Relaxed structures from a DFT study of chd adsorbed on Si-terminated C49-TiSi2(021) (axes a < c < b)

They can include metastable forms and reference structures, such as a clean host or a free molecule. Learned potentials proposed many of the starting structures, and made any amorphous part.

A slab (C6H8Si60Ti30), relaxed in rev-vdW-DF2 with the first 50 atoms held:
104
Lattice="11.7086 0 0 -1.6479 11.592 0 0 0 25" pbc="T T F"
Si 1.822 2.099 6
Si 10.859 4.418 6
Si 8.188 6.736 6
Si 5.517 9.055 6
Si 2.845 11.373 6
Si 8.806 2.053 6.371
Si 6.135 4.371 6.371
Si 3.464 6.689 6.371
Si 0.793 9.008 6.371
Si 9.83 11.326 6.371
Ti 7.108 0.096 7.026
Ti 4.437 2.414 7.026
Ti 1.766 4.732 7.026
Ti -0.906 7.051 7.026
Ti 8.132 9.369 7.026
Ti 11.299 2.226 7.299
Ti 8.627 4.544 7.299
Ti 5.956 6.863 7.299
Ti 3.285 9.181 7.299
Ti 0.614 11.499 7.299
Si 9.6 0.269 7.954
Si 6.929 2.587 7.954
Si 4.258 4.906 7.954
Si 1.586 7.224 7.954
Si -1.085 9.543 7.954
Si 4.876 0.222 8.325
Si 2.205 2.541 8.325
Si -0.466 4.859 8.325
Si 8.571 7.177 8.325
Si 5.9 9.496 8.325
Si 0.732 0.844 9.162
Si 9.77 3.162 9.162
Si 7.098 5.481 9.162
Si 4.427 7.799 9.162
Si 1.756 10.117 9.162
Si 7.717 0.797 9.533
Si 5.045 3.115 9.533
Si 2.374 5.434 9.533
Si -0.297 7.752 9.533
Si 8.74 10.07 9.533
Ti 3.347 1.158 10.188
Ti 0.676 3.477 10.188
Ti 9.713 5.795 10.188
Ti 7.042 8.114 10.188
Ti 4.371 10.432 10.188
Ti 10.209 0.97 10.46
Ti 7.538 3.289 10.46
Ti 4.866 5.607 10.46
Ti 2.195 7.926 10.46
Ti -0.476 10.244 10.46
Si 0.507 5.97 11.14
Si 9.538 8.292 11.134
Si 6.861 10.615 11.14
Si 5.854 1.341 11.152
Si 3.175 3.664 11.152
Si 1.099 1.291 11.475
Si 10.18 3.629 11.494
Si 7.519 5.964 11.493
Si 4.834 8.27 11.491
Si 2.143 10.542 11.473
Si 8.686 1.94 12.316
Si 6.059 4.282 12.322
Si 3.369 6.554 12.313
Si 0.681 8.856 12.318
Si 9.693 11.194 12.311
Si 3.922 1.813 12.837
Si 10.3 6.467 12.809
Si 7.625 8.788 12.808
Si 1.265 4.136 12.891
Si 4.934 11.108 12.888
Ti 0.518 11.395 13.239
Ti 11.212 2.163 13.314
Ti 8.616 4.497 13.298
Ti 5.911 6.845 13.295
Ti 3.238 9.078 13.305
Ti 6.442 2.116 13.619
Ti 3.856 4.36 13.608
Ti 1.125 6.671 13.622
Ti 10.158 9.006 13.611
Ti 7.463 11.326 13.62
Si 1.98 2.242 14.273
Si 2.951 11.518 14.276
Si -0.575 4.775 14.373
Si 8.49 7.082 14.361
Si 5.829 9.373 14.369
Si 8.885 2.165 14.624
Si 6.36 4.638 14.606
Si 3.564 6.781 14.622
Si 0.898 9.125 14.627
Si 9.911 11.437 14.618
C 4.776 0.508 16.146
C 4.998 1.97 16.071
H 6.034 2.354 16.06
C 3.956 2.847 16.093
H 4.157 3.932 16.084
C 2.551 2.392 16.165
H 1.496 0.525 16.544
H 4.039 11.583 16.494
H 1.903 3.192 16.561
H 1.633 10.697 16.883
C 2.353 1.082 16.962
C 3.585 0.151 17.058
H 2.049 1.362 17.983
H 3.971 0.186 18.09

A slab (C6H8Si60Ti30), relaxed in rev-vdW-DF2 with the first 50 atoms held:
104
Lattice="11.7086 0 0 -1.6479 11.592 0 0 0 25" pbc="T T F"
Si 1.822 2.099 6
Si 10.859 4.418 6
Si 8.188 6.736 6
Si 5.517 9.055 6
Si 2.845 11.373 6
Si 8.806 2.053 6.371
Si 6.135 4.371 6.371
Si 3.464 6.689 6.371
Si 0.793 9.008 6.371
Si 9.83 11.326 6.371
Ti 7.108 0.096 7.026
Ti 4.437 2.414 7.026
Ti 1.766 4.732 7.026
Ti -0.906 7.051 7.026
Ti 8.132 9.369 7.026
Ti 11.299 2.226 7.299
Ti 8.627 4.544 7.299
Ti 5.956 6.863 7.299
Ti 3.285 9.181 7.299
Ti 0.614 11.499 7.299
Si 9.6 0.269 7.954
Si 6.929 2.587 7.954
Si 4.258 4.906 7.954
Si 1.586 7.224 7.954
Si -1.085 9.543 7.954
Si 4.876 0.222 8.325
Si 2.205 2.541 8.325
Si -0.466 4.859 8.325
Si 8.571 7.177 8.325
Si 5.9 9.496 8.325
Si 0.732 0.844 9.162
Si 9.77 3.162 9.162
Si 7.098 5.481 9.162
Si 4.427 7.799 9.162
Si 1.756 10.117 9.162
Si 7.717 0.797 9.533
Si 5.045 3.115 9.533
Si 2.374 5.434 9.533
Si -0.297 7.752 9.533
Si 8.74 10.07 9.533
Ti 3.347 1.158 10.188
Ti 0.676 3.477 10.188
Ti 9.713 5.795 10.188
Ti 7.042 8.114 10.188
Ti 4.371 10.432 10.188
Ti 10.209 0.97 10.46
Ti 7.538 3.289 10.46
Ti 4.866 5.607 10.46
Ti 2.195 7.926 10.46
Ti -0.476 10.244 10.46
Si 5.85 1.333 11.14
Si 3.173 3.656 11.132
Si 0.496 5.98 11.14
Si 9.543 8.293 11.149
Si 6.867 10.616 11.149
Si 1.156 1.332 11.503
Si 10.181 3.64 11.503
Si 7.49 5.918 11.479
Si 4.806 8.249 11.479
Si 2.171 10.592 11.503
Si 8.712 1.936 12.313
Si 6.028 4.227 12.31
Si 3.336 6.563 12.31
Si 0.69 8.898 12.313
Si 9.747 11.231 12.295
Si 3.933 1.829 12.809
Si 1.257 4.151 12.808
Si 10.288 6.47 12.892
Si 7.625 8.786 12.889
Si 4.958 11.095 12.892
Ti 5.868 6.761 13.246
Ti 11.259 2.194 13.315
Ti 8.573 4.469 13.317
Ti 3.219 9.116 13.318
Ti 0.587 11.456 13.315
Ti 6.468 2.035 13.618
Ti 3.793 4.37 13.607
Ti 1.105 6.689 13.618
Ti 10.176 9.053 13.575
Ti 7.53 11.349 13.575
Si 8.335 6.956 14.32
Si 5.714 9.231 14.321
Si 4.765 0.136 14.372
Si 2.13 2.454 14.358
Si -0.536 4.737 14.372
Si 8.901 2.157 14.625
Si 6.229 4.479 14.618
Si 3.558 6.798 14.618
Si 0.883 9.116 14.625
Si 9.974 11.494 14.586
H 9.492 9.197 15.963
H 7.765 10.696 15.976
C 8.311 7.362 16.251
C 6.119 9.261 16.253
H 9.087 6.684 16.645
C 8.675 8.817 16.616
C 7.507 9.828 16.621
H 5.337 9.931 16.648
C 6.972 6.997 16.79
C 5.949 7.883 16.79
H 6.819 5.987 17.178
H 4.971 7.586 17.178
H 9.122 8.798 17.623
H 7.424 10.258 17.633

A slab (C6H8Si60Ti30), relaxed in rev-vdW-DF2 with the first 50 atoms held:
104
Lattice="11.7086 0 0 -1.6479 11.592 0 0 0 25" pbc="T T F"
Si 1.822 2.099 6
Si 10.859 4.418 6
Si 8.188 6.736 6
Si 5.517 9.055 6
Si 2.845 11.373 6
Si 8.806 2.053 6.371
Si 6.135 4.371 6.371
Si 3.464 6.689 6.371
Si 0.793 9.008 6.371
Si 9.83 11.326 6.371
Ti 7.108 0.096 7.026
Ti 4.437 2.414 7.026
Ti 1.766 4.732 7.026
Ti -0.906 7.051 7.026
Ti 8.132 9.369 7.026
Ti 11.299 2.226 7.299
Ti 8.627 4.544 7.299
Ti 5.956 6.863 7.299
Ti 3.285 9.181 7.299
Ti 0.614 11.499 7.299
Si 9.6 0.269 7.954
Si 6.929 2.587 7.954
Si 4.258 4.906 7.954
Si 1.586 7.224 7.954
Si -1.085 9.543 7.954
Si 4.876 0.222 8.325
Si 2.205 2.541 8.325
Si -0.466 4.859 8.325
Si 8.571 7.177 8.325
Si 5.9 9.496 8.325
Si 0.732 0.844 9.162
Si 9.77 3.162 9.162
Si 7.098 5.481 9.162
Si 4.427 7.799 9.162
Si 1.756 10.117 9.162
Si 7.717 0.797 9.533
Si 5.045 3.115 9.533
Si 2.374 5.434 9.533
Si -0.297 7.752 9.533
Si 8.74 10.07 9.533
Ti 3.347 1.158 10.188
Ti 0.676 3.477 10.188
Ti 9.713 5.795 10.188
Ti 7.042 8.114 10.188
Ti 4.371 10.432 10.188
Ti 10.209 0.97 10.46
Ti 7.538 3.289 10.46
Ti 4.866 5.607 10.46
Ti 2.195 7.926 10.46
Ti -0.476 10.244 10.46
Si 5.839 1.345 11.13
Si 3.174 3.664 11.135
Si 0.515 5.972 11.127
Si 9.538 8.292 11.13
Si 6.87 10.608 11.143
Si 1.15 1.325 11.516
Si 10.188 3.647 11.515
Si 7.511 5.95 11.511
Si 4.816 8.239 11.492
Si 2.163 10.599 11.508
Si 8.712 1.955 12.322
Si 6.032 4.25 12.313
Si 0.688 8.892 12.309
Si 9.742 11.219 12.318
Si 3.379 6.589 12.367
Si 3.914 1.836 12.814
Si 1.253 4.142 12.806
Si 10.324 6.453 12.772
Si 4.944 11.127 12.835
Si 7.622 8.77 12.881
Ti 11.25 2.174 13.331
Ti 8.575 4.496 13.348
Ti 5.92 6.777 13.317
Ti 3.219 9.135 13.297
Ti 0.566 11.436 13.341
Ti 6.454 2.043 13.609
Ti 3.77 4.4 13.612
Ti 1.148 6.672 13.602
Ti 10.148 8.997 13.606
Ti 7.505 11.35 13.568
Si 4.749 0.14 14.339
Si 8.567 7.009 14.323
Si 5.685 9.311 14.276
Si 2.121 2.46 14.367
Si -0.542 4.775 14.361
Si 8.888 2.146 14.639
Si 6.19 4.455 14.626
Si 0.855 9.071 14.621
Si 9.911 11.422 14.634
Si 3.531 6.793 14.805
H 2.967 9.24 16.12
C 6.035 9.445 16.2
H 6.877 10.133 16.384
C 6.415 8.039 16.538
C 4.015 7.399 16.66
H 7.471 7.788 16.653
C 5.458 7.107 16.791
H 4.482 10.87 16.788
C 3.635 8.877 16.924
C 4.816 9.851 17.046
H 5.757 6.099 17.087
H 3.421 6.716 17.287
H 3.028 8.933 17.842
H 5.163 9.882 18.094
